Relaxed surfaces of Tl2HfSi3O9 (P63/m)

Miller indices refer to the conventional cell with roughly a = 7.0 Å, c = 10.2 Å. A slab's termination, or an adsorbate's site, needn't be the most stable one. Unless it was free, the lattice is the bulk crystal's, which may come from another functional.

A (10-10) slab (4 Hf, 36 O, 12 Si and 8 Tl atoms), relaxed in r2SCAN:
60
Lattice="7.011 0 0 0 10.2004 0 0 0 27.0327" pbc="T T F"
O 5.196 7.65 7.762
Tl 6.813 5.701 8.368
Tl 6.813 9.6 8.368
O 0.061 2.55 8.47
Si 3.812 7.65 8.479
O 3.047 6.307 8.81
O 3.047 8.993 8.81
O 4.839 1.198 9.256
O 4.839 3.902 9.256
Si 5.672 2.55 9.407
Si 1.058 2.55 9.813
O 1.884 1.203 10.029
O 1.884 3.897 10.029
Hf 3.533 0.057 10.396
Hf 3.533 5.043 10.396
O 5.193 6.306 10.639
O 5.193 8.995 10.639
O 6.677 2.55 10.789
O 0.391 7.65 10.985
Si 5.784 7.65 11.277
O 2.547 6.29 11.734
O 2.547 9.011 11.734
Si 1.725 7.65 11.939
O 4.085 1.196 12.034
O 4.085 3.905 12.034
Tl 6.969 0.574 12.652
Tl 6.969 4.527 12.652
Si 3.847 2.55 12.853
O 5.599 7.65 12.916
O 2.342 2.55 13.529
O 1.164 7.65 13.503
O 4.917 2.55 14.117
Si 6.67 7.65 14.179
Tl 3.547 5.674 14.381
Tl 3.547 9.627 14.381
O 6.431 6.296 14.999
O 6.431 9.005 14.999
Si 1.781 2.55 15.094
O 0.959 1.19 15.298
O 0.959 3.91 15.298
Si 4.732 2.55 15.756
O 3.115 2.55 16.048
O 3.839 7.65 16.244
O 5.324 1.205 16.394
O 5.324 3.895 16.394
Hf 6.983 5.157 16.637
Hf 6.983 10.143 16.637
O 1.622 6.303 17.003
O 1.622 8.997 17.003
Si 2.447 7.65 17.22
Si 4.844 7.65 17.625
O 5.677 6.298 17.776
O 5.677 9.002 17.776
O 0.459 1.207 18.223
O 0.459 3.893 18.223
Si 6.705 2.55 18.554
O 3.445 7.65 18.563
Tl 3.703 0.601 18.665
Tl 3.703 4.5 18.665
O 5.32 2.55 19.271
